Relaxed structures from a DFT study of these cases:
- a Ge dangling bond (backed by three O) with added F near the interface of nitrided GeO2 on Ge(001)
- a Ge dangling bond (backed by three O) near the interface of nitrided GeO2 on Ge(001)

They can include metastable forms and reference structures, such as a clean host or a free molecule. Learned potentials proposed many of the starting structures, and made any amorphous part.

A periodic cell (FGe125H4N8O56, net moment 1 μB), relaxed in r2SCAN:
194
Lattice="11.3532 0 0 0 11.3532 0 0.4159 -0.037 28.0251" pbc="T T T"
O 5.517 0.058 0.214
O 5.652 5.454 0.18
O 0.105 6.23 0.218
Ge 1.195 0.935 0.848
Ge 6.943 6.547 0.765
Ge 4.519 10.047 0.791
Ge 10.656 10.587 0.939
Ge 9.568 3.564 1.041
Ge 4.459 4.388 0.982
Ge 1.504 7.067 1.011
Ge 7.719 1.924 1.203
Ge 5.89 8.446 2.065
Ge 0.174 2.727 2.208
Ge 8.629 5.529 2.222
Ge 0.177 8.687 2.239
Ge 2.951 11.267 2.248
Ge 8.808 0.058 2.316
Ge 5.812 2.848 2.361
Ge 2.945 5.662 2.378
Ge 10.072 7.1 3.527
Ge 7.323 9.864 3.541
Ge 4.382 1.355 3.65
Ge 4.437 7.144 3.645
Ge 1.544 4.167 3.669
Ge 10.158 1.427 3.809
Ge 7.22 4.268 3.793
Ge 1.611 9.912 3.781
Ge 0.126 5.661 5.011
Ge 8.686 8.475 5.041
Ge 5.868 11.279 5.002
Ge 2.978 2.775 5.098
Ge 5.817 5.728 5.131
Ge 3.041 8.493 5.139
Ge 8.681 2.84 5.156
Ge 0.199 11.342 5.184
Ge 7.256 1.358 6.478
Ge 4.395 4.24 6.486
Ge 10.096 4.284 6.521
Ge 1.581 7.032 6.472
Ge 7.262 7.123 6.523
Ge 4.465 9.924 6.513
Ge 10.099 9.89 6.504
Ge 1.594 1.406 6.583
Ge 5.831 2.803 7.88
Ge 2.988 5.639 7.937
Ge 8.679 5.695 7.927
Ge 0.178 8.466 7.899
Ge 3.036 11.326 7.94
Ge 8.679 11.322 7.924
Ge 0.156 2.853 7.954
Ge 5.852 8.516 7.968
Ge 4.434 1.403 9.334
Ge 7.242 4.25 9.285
Ge 10.107 7.092 9.34
Ge 1.612 9.874 9.321
Ge 10.08 1.415 9.359
Ge 1.582 4.24 9.379
Ge 4.414 7.069 9.362
Ge 7.279 9.931 9.368
Ge 0.185 11.296 10.719
Ge 5.851 0.004 10.762
Ge 3.013 2.796 10.765
Ge 8.631 2.877 10.753
Ge 5.852 5.637 10.764
Ge 0.164 5.688 10.769
Ge 3.006 8.487 10.816
Ge 8.699 8.503 10.77
Ge 1.61 1.33 12.145
Ge 7.194 1.478 12.171
Ge 4.437 4.203 12.175
Ge 10.05 4.32 12.158
Ge 1.561 7.069 12.234
Ge 7.283 7.074 12.171
Ge 4.482 9.919 12.195
Ge 10.13 9.906 12.173
Ge 11.459 2.782 13.418
Ge 8.684 0.056 13.466
Ge 3.014 5.594 13.582
Ge 5.902 8.481 13.626
Ge 3.074 11.324 13.637
Ge 5.768 2.811 13.719
Ge 8.687 5.752 13.689
Ge 11.486 8.482 13.697
Ge 1.527 4.083 14.829
Ge 10.069 1.444 14.89
Ge 7.358 10.017 14.92
Ge 7.29 4.236 15.015
Ge 4.435 7.033 14.968
Ge 1.645 9.912 15.018
Ge 4.373 1.354 15.232
Ge 9.99 7.219 15.269
Ge 0.336 5.697 16.213
Ge 0.251 0.123 16.255
Ge 8.716 2.831 16.368
Ge 6.001 5.803 16.386
Ge 2.762 8.143 16.363
Ge 2.512 2.538 16.507
O 1.691 6.766 16.505
Ge 5.957 11.253 16.503
Ge 9.073 9.283 16.553
O 7.085 7.172 16.789
N 1.177 1.425 17.244
H 9.64 3.678 17.237
N 10.47 10.327 17.209
O 4.927 10.081 17.362
Ge 7.214 1.562 17.804
O 11.5 4.819 17.754
N 2.999 3.744 17.863
O 5.705 2.511 17.979
O 5.44 5.289 17.98
O 3.157 8.189 18.077
N 8.095 9.349 18.14
Ge 7.283 7.745 18.462
Ge 4.696 3.809 18.567
Ge 4.526 9.032 18.719
O 1.369 10.517 18.748
Ge 1.509 4.345 18.786
O 11.434 7.964 18.827
Ge 11.196 9.707 18.826
Ge 1.419 0.982 19.062
O 8.229 6.5 19.18
O 5.731 7.881 19.216
O 3.168 1.092 19.312
N 8.181 1.096 19.322
Ge 8.439 10.594 19.516
O 1.019 2.901 19.657
O 1.735 5.737 19.798
O 8.777 3.936 19.901
O 10.037 10.141 20.079
Ge 0.494 6.92 20.186
O 4.108 9.771 20.215
O 4.775 3.802 20.314
Ge 3.877 0.086 20.55
Ge 8.842 5.579 20.524
O 0.527 0.777 20.564
O 7.188 10.092 20.608
O 5.408 0.905 20.747
Ge 8.474 2.369 20.699
O 10.367 6.332 20.887
Ge 11.554 2.36 21.352
Ge 5.38 2.538 21.388
O 1.303 7.865 21.405
F 11.242 4.061 21.618
O 9.827 1.937 21.673
O 7.079 2.729 21.743
O 7.853 5.694 21.973
O 3.026 0.061 22.06
Ge 7.217 9.975 22.347
O 8.166 8.501 22.547
O 4.26 2.573 22.748
O 1.328 2.285 22.752
H 5.818 10.009 22.904
Ge 2.853 1.516 23.013
Ge 7.402 7.019 23.011
O 5.674 7.342 22.967
O 8.23 11.263 23.001
Ge 1.553 7.449 23.072
O 1.698 5.683 23.281
O 3.061 8.155 23.62
O 11.542 8.253 23.85
Ge 4.49 7.351 24.242
O 3.059 0.873 24.637
Ge 8.571 -0.007 24.709
Ge 2.545 5.136 24.739
O 4.212 5.667 24.651
O 7.717 6.791 24.696
O 9.388 1.498 25.098
Ge 11.094 9.349 25.13
O 0.503 10.938 25.144
O 2.647 3.462 25.239
H 7.174 4.032 25.212
O 9.417 9.865 25.158
O 6.962 11.262 25.474
N 8.105 4.155 25.59
O 10.341 5.846 25.674
O 4.951 8.216 25.706
Ge 2.066 0.005 25.784
Ge 8.596 5.858 25.853
O 1.8 6.21 25.895
O 5.076 1.945 26.211
O 2.612 9.76 26.208
Ge 8.908 2.707 26.295
Ge 3.44 2.541 26.548
Ge 11.606 6.631 26.557
O 11.353 8.373 26.577
Ge 6.371 0.907 26.79
Ge 3.902 8.851 26.97
N 2.25 1.23 27.135
O 10.232 3.356 27.277
O 8.315 6.784 27.33
N 7.789 1.818 27.422
H 10.483 10.278 27.592
O 3.679 3.69 27.864
O 3.148 7.531 27.863

A periodic cell (FGe125H4N8O56, charge -1), relaxed in r2SCAN:
194
Lattice="11.3532 0 0 0 11.3532 0 0.4159 -0.037 28.0251" pbc="T T T"
O 5.717 5.27 0.233
O 5.688 11.165 0.227
O 3.789 2.852 0.453
Ge 4.521 9.902 0.707
Ge 6.968 6.429 0.797
Ge 1.489 6.999 0.832
Ge 1.21 0.803 0.951
Ge 10.669 10.473 0.989
Ge 9.601 3.51 1.055
Ge 7.754 1.879 1.238
Ge 4.622 4.225 1.208
Ge 5.877 8.334 2.047
Ge 0.192 2.643 2.229
Ge 0.213 8.557 2.231
Ge 8.675 5.456 2.261
Ge 2.95 5.617 2.265
Ge 3.021 11.165 2.256
Ge 8.818 11.343 2.325
Ge 5.973 2.8 2.589
Ge 7.31 9.798 3.526
Ge 1.571 4.132 3.631
Ge 4.439 7.048 3.633
Ge 10.106 7.031 3.559
Ge 4.431 1.275 3.682
Ge 10.176 1.353 3.829
Ge 1.672 9.796 3.77
Ge 7.365 4.23 3.934
Ge 0.169 5.6 5.024
Ge 8.698 8.432 5.03
Ge 5.892 11.207 5.033
Ge 3.006 2.737 5.075
Ge 5.846 5.676 5.147
Ge 8.778 2.77 5.248
Ge 3.081 8.408 5.155
Ge 0.247 11.259 5.156
Ge 7.277 1.309 6.504
Ge 4.415 4.195 6.494
Ge 1.605 6.982 6.495
Ge 7.277 7.097 6.535
Ge 4.484 9.867 6.536
Ge 10.118 9.852 6.497
Ge 1.615 1.362 6.56
Ge 10.167 4.244 6.577
Ge 5.852 2.772 7.886
Ge 8.704 5.67 7.926
Ge 0.195 8.438 7.895
Ge 3.052 11.3 7.933
Ge 8.71 11.289 7.934
Ge 0.213 2.805 7.978
Ge 3.017 5.602 7.951
Ge 5.875 8.487 7.987
Ge 4.441 1.387 9.337
Ge 7.255 4.241 9.289
Ge 10.123 7.08 9.346
Ge 1.615 9.864 9.324
Ge 10.101 1.397 9.373
Ge 1.615 4.211 9.4
Ge 4.428 7.056 9.381
Ge 7.294 9.918 9.379
Ge 8.654 2.882 10.744
Ge 0.193 11.285 10.732
Ge 5.864 0.005 10.753
Ge 3.043 2.789 10.783
Ge 5.87 5.635 10.769
Ge 0.189 5.677 10.755
Ge 3.013 8.49 10.816
Ge 8.708 8.493 10.766
Ge 1.617 1.334 12.151
Ge 7.2 1.499 12.155
Ge 4.444 4.229 12.193
Ge 10.061 4.342 12.158
Ge 1.57 7.063 12.234
Ge 7.292 7.086 12.184
Ge 4.477 9.949 12.196
Ge 10.118 9.9 12.181
Ge 8.66 0.073 13.441
Ge 11.473 2.812 13.393
Ge 3.08 0.004 13.645
Ge 3.031 5.624 13.602
Ge 5.896 8.511 13.602
Ge 5.798 2.854 13.701
Ge 8.71 5.79 13.699
Ge 11.465 8.457 13.668
Ge 10.039 1.495 14.836
Ge 1.492 4.144 14.84
Ge 7.3 10.072 14.919
Ge 7.292 4.298 15.025
Ge 4.449 7.098 14.996
Ge 1.618 9.894 14.951
Ge 4.375 1.455 15.213
Ge 9.983 7.264 15.324
Ge 11.564 0.123 16.096
Ge 8.728 2.886 16.345
Ge 0.327 5.728 16.26
Ge 2.728 8.184 16.348
Ge 6.011 5.873 16.407
Ge 5.91 0.004 16.49
Ge 2.526 2.627 16.478
O 1.739 6.743 16.539
Ge 9.001 9.359 16.53
O 7.172 7.14 16.938
N 1.338 1.294 17.069
H 9.68 3.701 17.211
N 10.403 10.437 17.16
O 4.787 10.393 17.483
Ge 7.175 1.666 17.751
O 11.512 4.786 17.787
O 5.672 2.635 17.89
O 5.29 5.394 17.944
N 2.914 3.68 18.004
O 3.033 8.421 18.061
N 7.988 9.531 18.112
Ge 7.178 7.943 18.52
Ge 4.657 3.883 18.573
O 11.1 8.003 18.669
Ge 1.405 0.804 18.812
Ge 4.372 9.264 18.764
Ge 11.019 9.755 18.769
Ge 1.522 4.52 18.898
O 1.271 10.409 18.914
O 5.576 8.071 19.153
N 8.08 1.235 19.321
O 1.83 6.134 19.512
Ge 8.343 10.742 19.518
O 2.867 1.219 19.633
O 11.314 1.411 19.58
O 8.156 7.043 19.612
O 8.424 4.17 19.725
Ge 0.412 7.041 19.993
O 9.954 10.289 20.063
O 4.842 3.949 20.297
O 3.933 9.932 20.297
O 1.032 3.762 20.39
Ge 8.785 5.711 20.512
Ge 8.349 2.6 20.584
O 10.505 5.998 20.631
O 5.292 1.064 20.654
O 7.148 10.191 20.652
Ge 3.757 0.227 20.806
Ge 11.485 2.405 21.024
O 1.021 8.27 21.085
Ge 5.327 2.656 21.403
O 9.816 2.587 21.537
O 7.044 2.796 21.756
O 8.045 5.725 22.104
O 1.03 1.669 22.283
O 3.171 0.32 22.41
Ge 7.243 10.026 22.389
O 8.156 8.536 22.607
O 4.229 2.773 22.733
F 1.139 6.159 22.698
Ge 1.415 7.858 22.732
O 5.661 7.334 22.834
Ge 7.379 7.044 23.039
H 5.859 10.096 22.983
O 8.324 11.285 23.011
Ge 2.619 1.975 23.094
O 3.039 8.162 23.239
O 11.541 8.709 23.61
O 1.931 3.587 23.686
Ge 4.34 7.233 23.978
O 4.068 5.527 24.132
Ge 8.621 -0.015 24.734
O 7.591 6.781 24.737
O 2.764 1.34 24.766
Ge 2.664 4.687 24.77
O 9.381 1.514 25.129
H 7.169 4.016 25.141
Ge 11.137 9.435 25.132
O 9.445 9.859 25.216
O 1.686 6.072 25.28
O 0.455 11.029 25.387
O 10.275 5.905 25.53
O 4.79 7.967 25.518
O 7.039 11.166 25.498
N 8.064 4.143 25.595
Ge 2.088 0.113 25.781
Ge 8.555 5.852 25.838
O 2.871 9.903 25.789
O 5.046 1.585 26.167
Ge 8.862 2.709 26.323
O 3.201 3.924 26.267
Ge 11.705 6.523 26.292
O 11.548 8.283 26.385
Ge 3.873 8.827 26.748
Ge 6.431 0.763 26.838
Ge 3.614 2.35 26.876
N 2.304 1.112 27.288
O 10.182 3.402 27.279
O 8.313 6.718 27.357
N 7.764 1.8 27.464
O 2.877 7.597 27.533
H 10.523 10.096 27.646
O 0.641 6.035 27.966

A periodic cell (FGe125H4N8O56, charge -1), relaxed in r2SCAN:
194
Lattice="11.3532 0 0 0 11.3532 0 0.4159 -0.037 28.0251" pbc="T T T"
O 0.015 6.267 0.047
O 5.813 10.969 0.062
O 5.566 5.514 0.179
Ge 4.52 9.906 0.681
Ge 1.212 0.909 0.838
Ge 6.882 6.563 0.789
Ge 4.37 4.38 0.874
Ge 1.414 7.007 0.937
Ge 9.58 3.557 1.006
Ge 10.637 10.606 0.957
Ge 7.761 1.878 1.177
Ge 5.825 8.397 2.102
Ge 0.168 2.7 2.2
Ge 5.784 2.834 2.237
Ge 8.615 5.513 2.177
Ge 0.162 8.672 2.198
Ge 2.998 11.229 2.175
Ge 2.865 5.612 2.331
Ge 8.803 0.048 2.366
Ge 10.058 7.087 3.507
Ge 7.284 9.849 3.542
Ge 4.395 1.345 3.599
Ge 4.375 7.082 3.637
Ge 1.514 4.138 3.681
Ge 7.193 4.236 3.729
Ge 1.635 9.887 3.73
Ge 10.16 1.422 3.829
Ge 0.11 5.657 5.011
Ge 8.67 8.464 5.025
Ge 5.859 11.284 4.997
Ge 2.983 2.753 5.075
Ge 8.663 2.843 5.14
Ge 5.801 5.69 5.099
Ge 3.024 8.471 5.13
Ge 0.223 11.322 5.157
Ge 7.251 1.361 6.481
Ge 4.393 4.222 6.486
Ge 10.075 4.287 6.522
Ge 1.566 7.029 6.483
Ge 7.243 7.107 6.504
Ge 4.45 9.92 6.504
Ge 10.102 9.885 6.486
Ge 1.598 1.393 6.576
Ge 5.834 2.806 7.889
Ge 0.156 2.853 7.941
Ge 2.991 5.639 7.935
Ge 8.668 5.706 7.926
Ge 0.172 8.475 7.902
Ge 3.035 11.326 7.944
Ge 8.691 11.327 7.915
Ge 5.848 8.518 7.954
Ge 4.433 1.409 9.345
Ge 7.242 4.265 9.303
Ge 10.102 7.106 9.347
Ge 1.608 9.885 9.338
Ge 10.087 1.424 9.37
Ge 1.581 4.245 9.382
Ge 4.414 7.082 9.374
Ge 7.281 9.938 9.363
Ge 0.194 11.317 10.74
Ge 5.86 0.018 10.761
Ge 3.022 2.814 10.775
Ge 8.647 2.902 10.759
Ge 0.173 5.709 10.766
Ge 5.858 5.659 10.78
Ge 3.012 8.508 10.829
Ge 8.701 8.521 10.775
Ge 1.628 1.354 12.175
Ge 7.2 1.505 12.174
Ge 4.436 4.233 12.204
Ge 10.07 4.35 12.178
Ge 7.293 7.102 12.198
Ge 10.134 9.922 12.193
Ge 4.488 9.953 12.218
Ge 1.568 7.083 12.254
Ge 11.494 2.831 13.431
Ge 8.683 0.091 13.456
Ge 3.024 5.625 13.613
Ge 5.91 8.518 13.637
Ge 3.103 0.014 13.675
Ge 5.784 2.843 13.734
Ge 8.71 5.787 13.713
Ge 11.498 8.498 13.707
Ge 10.066 1.502 14.868
Ge 1.524 4.139 14.898
Ge 7.343 10.082 14.931
Ge 7.293 4.283 15.046
Ge 4.447 7.079 15.004
Ge 1.66 9.933 15.032
Ge 4.393 1.422 15.299
Ge 10.015 7.25 15.317
Ge 11.588 0.165 16.18
Ge 0.368 5.752 16.293
Ge 8.755 2.895 16.372
Ge 5.992 5.836 16.427
Ge 2.797 8.192 16.405
Ge 9.057 9.319 16.507
Ge 2.54 2.619 16.579
O 1.764 6.779 16.578
Ge 5.99 11.327 16.559
O 7.089 7.194 16.847
N 1.226 1.405 17.245
H 9.711 3.743 17.205
N 10.442 10.401 17.166
O 4.987 10.169 17.464
Ge 7.292 1.634 17.847
O 11.574 4.835 17.831
O 5.776 2.585 18.001
O 5.397 5.335 18.021
N 2.998 3.689 18.08
O 3.201 8.284 18.119
N 8.108 9.426 18.116
Ge 7.273 7.847 18.486
Ge 4.753 3.831 18.668
O 11.181 7.923 18.674
Ge 11.123 9.676 18.731
O 1.399 10.297 18.715
Ge 4.535 9.137 18.818
Ge 1.629 0.683 18.875
Ge 1.581 4.521 18.928
O 3.319 0.957 19.184
O 8.313 6.717 19.27
O 5.735 7.953 19.271
N 8.3 1.157 19.361
Ge 8.476 10.647 19.5
O 1.86 6.089 19.662
O 8.722 4.017 19.838
Ge 0.427 7.013 20.067
O 10.09 10.215 20.051
O 0.644 0.946 20.282
O 0.938 3.64 20.269
O 4.133 9.87 20.337
O 4.944 3.816 20.408
Ge 8.84 5.64 20.511
O 7.233 10.042 20.554
Ge 3.989 0.222 20.651
O 5.564 0.975 20.715
Ge 8.671 2.454 20.689
O 10.508 6.061 20.808
O 0.966 8.28 21.148
Ge 0.522 2.335 21.339
Ge 5.609 2.563 21.481
O 10.129 2.346 21.67
O 7.323 2.72 21.807
O 3.04 0.534 22.026
O 7.868 5.763 21.97
Ge 7.162 10.03 22.295
O 7.994 8.525 22.681
O 8.24 -0.016 22.812
O 1.49 2.471 22.789
O 5.475 7.226 22.845
Ge 1.286 7.922 22.821
H 5.755 10.14 22.825
O 4.642 2.572 22.916
O 1.114 6.165 22.91
Ge 7.212 7.01 23.008
O 2.917 8.348 23.299
Ge 3.079 1.785 23.398
O 11.4 8.798 23.677
Ge 4.157 7.304 23.99
O 3.581 5.636 24.185
Ge 1.844 5.47 24.347
Ge 8.488 0.208 24.529
O 3.144 0.355 24.523
O 7.406 6.641 24.683
F 0.87 4.173 24.845
O 9.257 1.746 24.868
O 3.114 2.919 24.913
Ge 10.937 9.607 25.143
O 9.274 10.118 25.125
O 6.859 0.092 25.216
O 0.403 11.135 25.362
H 6.99 4.018 25.518
O 4.66 8.037 25.509
O 10.123 5.969 25.618
O 1.521 6.703 25.556
Ge 2.082 11.295 25.823
N 7.905 4.181 25.921
Ge 8.395 5.907 25.9
Ge 8.896 2.725 26.301
O 2.385 9.648 26.364
Ge 3.533 2.441 26.525
Ge 11.39 6.811 26.459
O 11.005 8.514 26.516
O 5.19 1.857 26.673
Ge 6.502 0.738 26.804
Ge 3.772 8.7 26.882
N 2.31 1.185 27.147
O 10.252 3.36 27.243
O 8.14 6.932 27.312
N 8.005 1.552 27.384
O 3.625 3.806 27.648
H 10.405 10.35 27.634
O 3.115 7.354 27.81

A periodic cell (FGe125H4N8O56, charge -1), relaxed in r2SCAN:
194
Lattice="11.3532 0 0 0 11.3532 0 0.4159 -0.037 28.0251" pbc="T T T"
O 5.477 0.006 0.148
O 5.577 5.461 0.171
O 11.321 6.221 0.228
Ge 6.883 6.561 0.708
Ge 1.144 0.95 0.837
Ge 4.462 10.03 0.776
Ge 10.615 10.599 0.942
Ge 9.515 3.572 1.034
Ge 4.392 4.395 0.976
Ge 1.4 7.049 0.991
Ge 7.667 1.922 1.192
Ge 5.851 8.445 2.048
Ge 0.127 2.736 2.204
Ge 8.582 5.551 2.18
Ge 0.134 8.696 2.237
Ge 2.917 11.283 2.228
Ge 8.767 0.07 2.316
Ge 5.765 2.859 2.349
Ge 2.878 5.672 2.365
Ge 10.033 7.102 3.522
Ge 7.288 9.864 3.536
Ge 4.353 1.358 3.647
Ge 4.399 7.144 3.633
Ge 1.508 4.164 3.673
Ge 10.125 1.433 3.81
Ge 7.188 4.286 3.77
Ge 1.586 9.92 3.769
Ge 0.101 5.667 5.008
Ge 8.659 8.48 5.037
Ge 5.846 11.285 4.998
Ge 2.957 2.781 5.097
Ge 8.655 2.86 5.144
Ge 5.792 5.735 5.121
Ge 3.021 8.505 5.129
Ge 0.179 -0.003 5.175
Ge 7.244 1.366 6.475
Ge 4.386 4.242 6.489
Ge 10.082 4.289 6.524
Ge 1.57 7.036 6.47
Ge 7.246 7.124 6.526
Ge 4.452 9.928 6.515
Ge 10.088 9.892 6.502
Ge 1.58 1.405 6.585
Ge 5.83 2.811 7.88
Ge 2.986 5.647 7.936
Ge 8.679 5.706 7.929
Ge 0.177 8.473 7.896
Ge 3.031 11.333 7.941
Ge 8.679 11.332 7.92
Ge 0.152 2.857 7.954
Ge 5.846 8.523 7.967
Ge 4.439 1.406 9.34
Ge 7.254 4.254 9.29
Ge 1.619 9.871 9.329
Ge 10.089 1.415 9.37
Ge 1.589 4.24 9.384
Ge 4.421 7.072 9.375
Ge 10.124 7.096 9.351
Ge 7.285 9.934 9.369
Ge 0.201 11.294 10.724
Ge 5.865 0.01 10.758
Ge 3.031 2.806 10.77
Ge 8.652 2.889 10.754
Ge 5.875 5.643 10.765
Ge 0.195 5.696 10.778
Ge 3.022 8.492 10.826
Ge 8.713 8.509 10.767
Ge 1.64 1.322 12.15
Ge 7.218 1.482 12.17
Ge 4.466 4.212 12.187
Ge 10.082 4.328 12.172
Ge 7.316 7.074 12.185
Ge 4.505 9.927 12.209
Ge 10.153 9.895 12.185
Ge 1.605 7.06 12.267
Ge 8.708 0.067 13.448
Ge 11.505 2.79 13.403
Ge 3.096 5.609 13.618
Ge 5.942 8.492 13.622
Ge 5.803 2.815 13.717
Ge 8.727 5.761 13.709
Ge 11.5 8.454 13.699
Ge 3.112 11.332 13.651
Ge 1.576 4.086 14.826
Ge 10.09 1.468 14.867
Ge 7.397 10.03 14.921
Ge 7.315 4.246 15.032
Ge 4.542 7.049 15.039
Ge 1.673 9.883 14.996
Ge 4.428 1.366 15.256
Ge 10.031 7.206 15.336
Ge 0.251 0.099 16.156
Ge 0.4 5.662 16.228
Ge 2.806 8.133 16.35
Ge 8.772 2.862 16.367
Ge 2.578 2.557 16.502
Ge 6.114 5.808 16.486
O 1.77 6.725 16.507
Ge 9.081 9.281 16.547
Ge 6.028 11.275 16.518
O 7.363 6.975 17.021
N 1.267 1.344 17.175
H 9.699 3.714 17.226
N 10.483 10.354 17.192
O 4.969 10.174 17.436
O 0.299 4.644 17.703
Ge 7.301 1.583 17.817
O 5.761 2.467 18.028
N 3.044 3.635 17.968
O 5.455 5.253 18.028
O 3.214 8.231 18.056
N 8.091 9.424 18.13
Ge 4.758 3.762 18.621
Ge 7.427 7.777 18.622
O 11.299 7.909 18.743
Ge 4.599 9.024 18.715
Ge 1.567 0.689 18.844
Ge 1.636 4.448 18.843
Ge 11.15 9.64 18.779
O 1.42 10.289 18.803
O 5.781 7.848 19.175
O 3.232 0.985 19.267
N 8.24 1.147 19.376
O 1.933 6.022 19.521
Ge 8.477 10.633 19.527
O 8.552 7.013 19.658
O 8.457 4.081 19.933
Ge 0.436 6.805 20.038
O 0.39 1 20.092
O 10.084 10.171 20.075
O 4.173 9.725 20.244
O 1.266 3.498 20.26
O 10.611 5.571 20.269
O 4.834 3.745 20.369
Ge 3.934 0.037 20.566
O 7.245 10.083 20.617
Ge 8.473 2.501 20.683
O 5.431 0.875 20.823
Ge 8.845 5.648 20.778
Ge 0.325 2.366 21.177
O 0.929 7.787 21.399
Ge 5.435 2.513 21.463
O 9.984 2.454 21.609
O 7.206 5.794 21.631
O 7.136 2.607 21.876
O 2.895 0.105 21.954
F 9.502 5.951 22.44
Ge 7.231 9.979 22.362
O 1.234 2.233 22.69
O 8.031 8.456 22.667
O 4.245 2.535 22.779
Ge 7.128 6.972 22.895
O 5.442 7.542 22.927
H 5.837 10.18 22.897
Ge 2.809 1.518 22.987
Ge 1.275 7.39 23.05
O 8.343 11.221 22.986
O 1.474 5.625 23.274
O 2.766 8.138 23.603
O 11.316 8.231 23.866
Ge 4.266 7.42 24.179
O 2.955 0.818 24.584
O 4.038 5.719 24.569
O 7.369 6.593 24.588
Ge 8.541 0.009 24.714
Ge 2.401 5.126 24.708
O 9.37 1.508 25.099
H 7.155 3.956 25.068
O 0.405 10.917 25.102
O 2.595 3.442 25.179
Ge 10.976 9.333 25.166
O 9.312 9.882 25.283
O 6.889 -0.003 25.378
N 8.009 4.121 25.585
O 10.177 5.897 25.623
O 4.745 8.278 25.642
Ge 8.42 5.86 25.743
Ge 1.947 0.022 25.773
O 1.633 6.104 25.919
O 4.982 1.93 26.204
Ge 8.854 2.71 26.29
O 2.461 9.805 26.311
Ge 3.36 2.562 26.538
Ge 11.451 6.601 26.559
O 11.284 8.355 26.6
Ge 6.309 0.915 26.758
Ge 3.77 8.851 26.981
N 2.139 1.272 27.101
O 8.158 6.81 27.22
O 10.169 3.38 27.267
N 7.742 1.794 27.409
H 10.449 10.298 27.592
O 3.607 3.715 27.841
O 3.021 7.492 27.811
